Relaxed point defects in Gd2Mo3O12 (Pba2)

Each is one defect in a periodic cell, named by the atoms that it adds and removes. Nearby atoms may have rearranged, and its site needn't be the most stable one. Unless it was free, the lattice is the bulk crystal's, which may come from another functional.

One Mo vacancy (Gd8Mo11O48), relaxed in r2SCAN:
67
Lattice="0 -10.4042 0 -10.4427 0 0 -10.4427 -10.4042 -10.7115" pbc="T T T"
Gd -15.561 -17.581 -10.681
Gd -15.851 -13.595 -10.672
Gd -20.78 -12.503 -10.641
O -14.431 -19.642 -10.454
O -19.732 -16.85 -10.498
O -11.641 -14.465 -10.532
O -16.83 -11.514 -10.398
O -17.039 -15.709 -10.28
O -19.542 -10.477 -10.274
O -14.349 -15.496 -10.189
O -11.793 -10.441 -10.237
O -17.312 -19.07 -10.08
O -12.136 -17.289 -10.062
O -14.109 -12.11 -10.007
Mo -12.627 -15.64 -9.684
Mo -13.495 -10.503 -9.66
Mo -17.843 -10.289 -9.667
Mo -18.707 -15.752 -9.599
O -19.341 -14.127 -9.634
O -15.966 -13.699 -8.36
O -10.668 -12.468 -8.372
O -10.383 -8.482 -8.376
O -15.551 -17.595 -8.347
O -12.473 -15.333 -7.958
O -8.227 -16.305 -7.922
O -17.789 -10.518 -7.935
O -13.545 -10.214 -7.928
Mo -15.882 -13.526 -6.615
Mo -10.588 -12.564 -6.62
Mo -10.368 -8.273 -6.635
Mo -15.499 -7.36 -6.604
O -15.614 -11.807 -6.207
O -10.562 -6.53 -6.202
O -15.69 -9.085 -6.138
O -13.895 -6.86 -6.089
O -14.552 -14.473 -5.976
O -10.272 -14.26 -6.036
O -7.024 -14.004 -5.966
O -12.178 -12.121 -6.022
O -9.345 -11.493 -6.041
O -8.768 -8.674 -6.046
O -11.637 -9.231 -5.883
O -6.329 -6.409 -5.851
Gd -8.447 -15.789 -5.742
Gd -12.428 -15.535 -5.626
Gd -13.706 -10.372 -5.603
Gd -7.228 -10.439 -5.556
O -7.599 -11.874 -3.856
O -13.836 -8.876 -3.879
O -7.15 -8.87 -3.871
O -12.201 -6.533 -3.826
O -12.491 -3.782 -3.802
O -13.71 -11.638 -3.709
O -6.329 -11.543 -3.701
O -8.525 -6.336 -3.732
Mo -13.003 -7.739 -2.825
Mo -7.813 -7.678 -2.782
Mo -2.666 -12.95 -2.714
O -11.819 -8.573 -1.817
O -9.017 -8.463 -1.769
O -6.514 -7.084 -1.76
O -3.71 -6.946 -1.75
O -4.012 -3.177 -1.747
O -11.776 -1.957 -1.707
O -7.376 -3.179 -1.327
O -8.54 -2.594 -1.321
Gd -0.033 -8.488 -0.001
